Relaxed structures from a DFT study of the reaction H(g) + H* → H2(g) (abstraction by a radical) at a surface Si atom on H-covered Si(001)-2×1, strained by +3.0% in its plane

They can include metastable forms and reference structures, such as a clean host or a free molecule. Learned potentials proposed many of the starting structures, and made any amorphous part.

A slab (H48Si112), relaxed in r2SCAN+rVV10 with the first 64 atoms held:
160
Lattice="15.836 0 0 0 15.836 0 0 0 25" pbc="T T F"
H 1.98 0.826 6
H 5.939 0.826 6
H 9.898 0.826 6
H 13.857 0.826 6
H 1.98 3.134 6
H 5.939 3.134 6
H 9.898 3.134 6
H 13.857 3.134 6
H 1.98 4.785 6
H 5.939 4.785 6
H 9.898 4.785 6
H 13.857 4.785 6
H 1.98 7.093 6
H 5.939 7.093 6
H 9.898 7.093 6
H 13.857 7.093 6
H 1.98 8.743 6
H 5.939 8.743 6
H 9.898 8.743 6
H 13.857 8.743 6
H 1.98 11.052 6
H 5.939 11.052 6
H 9.898 11.052 6
H 13.857 11.052 6
H 1.98 12.703 6
H 5.939 12.703 6
H 9.898 12.703 6
H 13.857 12.703 6
H 1.98 15.011 6
H 5.939 15.011 6
H 9.898 15.011 6
H 13.857 15.011 6
Si 1.98 1.98 6.942
Si 5.939 1.98 6.942
Si 9.898 1.98 6.942
Si 13.857 1.98 6.942
Si 1.98 5.939 6.942
Si 5.939 5.939 6.942
Si 9.898 5.939 6.942
Si 13.857 5.939 6.942
Si 1.98 9.898 6.942
Si 5.939 9.898 6.942
Si 9.898 9.898 6.942
Si 13.857 9.898 6.942
Si 1.98 13.857 6.942
Si 5.939 13.857 6.942
Si 9.898 13.857 6.942
Si 13.857 13.857 6.942
Si 0 1.98 8.273
Si 3.959 1.98 8.273
Si 7.918 1.98 8.273
Si 11.877 1.98 8.273
Si 0 5.939 8.273
Si 3.959 5.939 8.273
Si 7.918 5.939 8.273
Si 11.877 5.939 8.273
Si 0 9.898 8.273
Si 3.959 9.898 8.273
Si 7.918 9.898 8.273
Si 11.877 9.898 8.273
Si 0 13.857 8.273
Si 3.959 13.857 8.273
Si 7.918 13.857 8.273
Si 11.877 13.857 8.273
Si 3.992 0 9.601
Si 7.885 0 9.6
Si 11.91 0 9.6
Si 15.803 0 9.601
Si 3.992 3.959 9.6
Si 7.885 3.959 9.6
Si 11.91 3.959 9.601
Si 15.803 3.959 9.601
Si 3.992 7.918 9.601
Si 7.885 7.918 9.6
Si 11.91 7.918 9.6
Si 15.803 7.918 9.6
Si 3.992 11.877 9.601
Si 7.885 11.877 9.601
Si 11.91 11.877 9.6
Si 15.803 11.877 9.6
Si 1.98 0 10.835
Si 9.897 0 10.835
Si 1.98 3.959 10.835
Si 9.897 3.959 10.835
Si 1.98 7.918 10.835
Si 9.898 7.918 10.835
Si 1.979 11.877 10.835
Si 9.898 11.877 10.835
Si 5.938 0 11.021
Si 13.856 0 11.021
Si 5.938 3.959 11.021
Si 13.856 3.959 11.022
Si 5.938 7.918 11.021
Si 13.857 7.918 11.021
Si 5.938 11.877 11.021
Si 13.856 11.877 11.021
Si 1.98 1.98 12.113
Si 9.897 1.98 12.113
Si 1.979 5.938 12.113
Si 9.897 5.939 12.113
Si 1.979 9.898 12.113
Si 9.897 9.897 12.113
Si 1.979 13.856 12.113
Si 9.897 13.857 12.113
Si 5.938 1.98 12.4
Si 13.856 1.98 12.4
Si 5.938 5.938 12.4
Si 13.856 5.938 12.4
Si 5.938 9.898 12.4
Si 13.856 9.898 12.4
Si 5.938 13.856 12.4
Si 13.856 13.856 12.4
Si 0.13 1.98 13.595
Si 3.829 1.979 13.595
Si 8.047 1.98 13.595
Si 11.747 1.98 13.596
Si 0.13 5.938 13.595
Si 3.829 5.938 13.595
Si 8.047 5.939 13.595
Si 11.747 5.939 13.595
Si 0.13 9.897 13.595
Si 3.829 9.898 13.595
Si 8.048 9.898 13.595
Si 11.747 9.897 13.596
Si 0.13 13.857 13.595
Si 3.829 13.856 13.595
Si 8.047 13.856 13.595
Si 11.747 13.857 13.595
Si 0.769 0 14.77
Si 3.19 0 14.77
Si 8.686 0 14.77
Si 11.108 0 14.771
Si 0.769 3.959 14.77
Si 3.19 3.959 14.771
Si 8.686 3.959 14.77
Si 11.108 3.959 14.77
Si 0.769 7.918 14.77
Si 3.19 7.918 14.77
Si 8.686 7.918 14.77
Si 11.108 7.918 14.771
Si 0.768 11.877 14.77
Si 3.19 11.877 14.77
Si 8.687 11.877 14.77
Si 11.108 11.877 14.77
H 0.276 0 16.181
H 3.683 0.001 16.181
H 8.194 -0.001 16.181
H 11.6 0 16.181
H 0.276 3.959 16.181
H 3.683 3.959 16.181
H 8.194 3.959 16.181
H 11.6 3.96 16.181
H 0.276 7.918 16.18
H 3.683 7.918 16.18
H 8.194 7.917 16.181
H 11.6 7.917 16.181
H 0.276 11.876 16.181
H 3.683 11.877 16.181
H 8.194 11.877 16.18
H 11.601 11.877 16.181

A slab (H47Si112, net moment 1 μB), relaxed in r2SCAN+rVV10 with the first 64 atoms held:
159
Lattice="15.836 0 0 0 15.836 0 0 0 25" pbc="T T F"
H 1.98 0.826 6
H 5.939 0.826 6
H 9.898 0.826 6
H 13.857 0.826 6
H 1.98 3.134 6
H 5.939 3.134 6
H 9.898 3.134 6
H 13.857 3.134 6
H 1.98 4.785 6
H 5.939 4.785 6
H 9.898 4.785 6
H 13.857 4.785 6
H 1.98 7.093 6
H 5.939 7.093 6
H 9.898 7.093 6
H 13.857 7.093 6
H 1.98 8.743 6
H 5.939 8.743 6
H 9.898 8.743 6
H 13.857 8.743 6
H 1.98 11.052 6
H 5.939 11.052 6
H 9.898 11.052 6
H 13.857 11.052 6
H 1.98 12.703 6
H 5.939 12.703 6
H 9.898 12.703 6
H 13.857 12.703 6
H 1.98 15.011 6
H 5.939 15.011 6
H 9.898 15.011 6
H 13.857 15.011 6
Si 1.98 1.98 6.942
Si 5.939 1.98 6.942
Si 9.898 1.98 6.942
Si 13.857 1.98 6.942
Si 1.98 5.939 6.942
Si 5.939 5.939 6.942
Si 9.898 5.939 6.942
Si 13.857 5.939 6.942
Si 1.98 9.898 6.942
Si 5.939 9.898 6.942
Si 9.898 9.898 6.942
Si 13.857 9.898 6.942
Si 1.98 13.857 6.942
Si 5.939 13.857 6.942
Si 9.898 13.857 6.942
Si 13.857 13.857 6.942
Si 0 1.98 8.273
Si 3.959 1.98 8.273
Si 7.918 1.98 8.273
Si 11.877 1.98 8.273
Si 0 5.939 8.273
Si 3.959 5.939 8.273
Si 7.918 5.939 8.273
Si 11.877 5.939 8.273
Si 0 9.898 8.273
Si 3.959 9.898 8.273
Si 7.918 9.898 8.273
Si 11.877 9.898 8.273
Si 0 13.857 8.273
Si 3.959 13.857 8.273
Si 7.918 13.857 8.273
Si 11.877 13.857 8.273
Si 3.992 0 9.6
Si 7.885 0 9.6
Si 11.91 0 9.6
Si 15.803 0 9.6
Si 3.992 3.959 9.6
Si 7.887 3.959 9.601
Si 11.911 3.959 9.6
Si 15.803 3.959 9.6
Si 3.991 7.918 9.6
Si 7.885 7.918 9.601
Si 11.907 7.918 9.602
Si 15.802 7.918 9.601
Si 3.992 11.877 9.6
Si 7.887 11.877 9.601
Si 11.911 11.877 9.6
Si 15.803 11.877 9.6
Si 1.979 0 10.835
Si 9.898 0 10.833
Si 1.979 3.959 10.834
Si 9.899 3.957 10.837
Si 1.979 7.918 10.834
Si 9.894 7.918 10.841
Si 1.979 11.877 10.834
Si 9.899 11.879 10.837
Si 5.938 0 11.021
Si 13.857 0 11.021
Si 5.938 3.958 11.02
Si 13.858 3.958 11.02
Si 5.938 7.918 11.021
Si 13.855 7.918 11.022
Si 5.938 11.878 11.02
Si 13.858 11.878 11.02
Si 1.979 1.979 12.113
Si 9.898 1.978 12.112
Si 1.978 5.938 12.112
Si 9.899 5.94 12.119
Si 1.978 9.898 12.112
Si 9.898 9.896 12.119
Si 1.979 13.857 12.113
Si 9.898 13.858 12.112
Si 5.938 1.979 12.4
Si 13.856 1.979 12.4
Si 5.933 5.938 12.397
Si 13.857 5.936 12.399
Si 5.933 9.898 12.397
Si 13.857 9.9 12.399
Si 5.938 13.857 12.4
Si 13.856 13.857 12.4
Si 0.129 1.979 13.595
Si 3.829 1.979 13.595
Si 8.048 1.977 13.594
Si 11.747 1.978 13.595
Si 0.129 5.938 13.595
Si 3.827 5.938 13.595
Si 8.037 5.932 13.594
Si 11.751 5.934 13.598
Si 0.129 9.898 13.595
Si 3.827 9.898 13.595
Si 8.037 9.904 13.594
Si 11.751 9.902 13.598
Si 0.129 13.857 13.595
Si 3.829 13.857 13.595
Si 8.048 13.859 13.594
Si 11.747 13.858 13.595
Si 8.708 7.918 14.707
Si 0.768 0 14.77
Si 3.19 0 14.77
Si 8.687 0 14.77
Si 11.109 0 14.77
Si 0.768 3.959 14.77
Si 3.19 3.959 14.771
Si 8.686 3.955 14.77
Si 11.108 3.956 14.771
Si 0.768 7.918 14.769
Si 3.189 7.918 14.77
Si 11.113 7.918 14.766
Si 0.768 11.877 14.77
Si 3.19 11.877 14.771
Si 8.686 11.881 14.77
Si 11.108 11.88 14.771
H 0.276 0 16.181
H 3.682 0 16.181
H 8.193 0 16.18
H 11.601 0 16.181
H 0.276 3.959 16.181
H 3.682 3.96 16.181
H 8.193 3.954 16.18
H 11.599 3.955 16.182
H 0.275 7.918 16.18
H 3.682 7.918 16.181
H 11.599 7.918 16.178
H 0.276 11.877 16.181
H 3.682 11.877 16.181
H 8.193 11.881 16.18
H 11.598 11.882 16.182
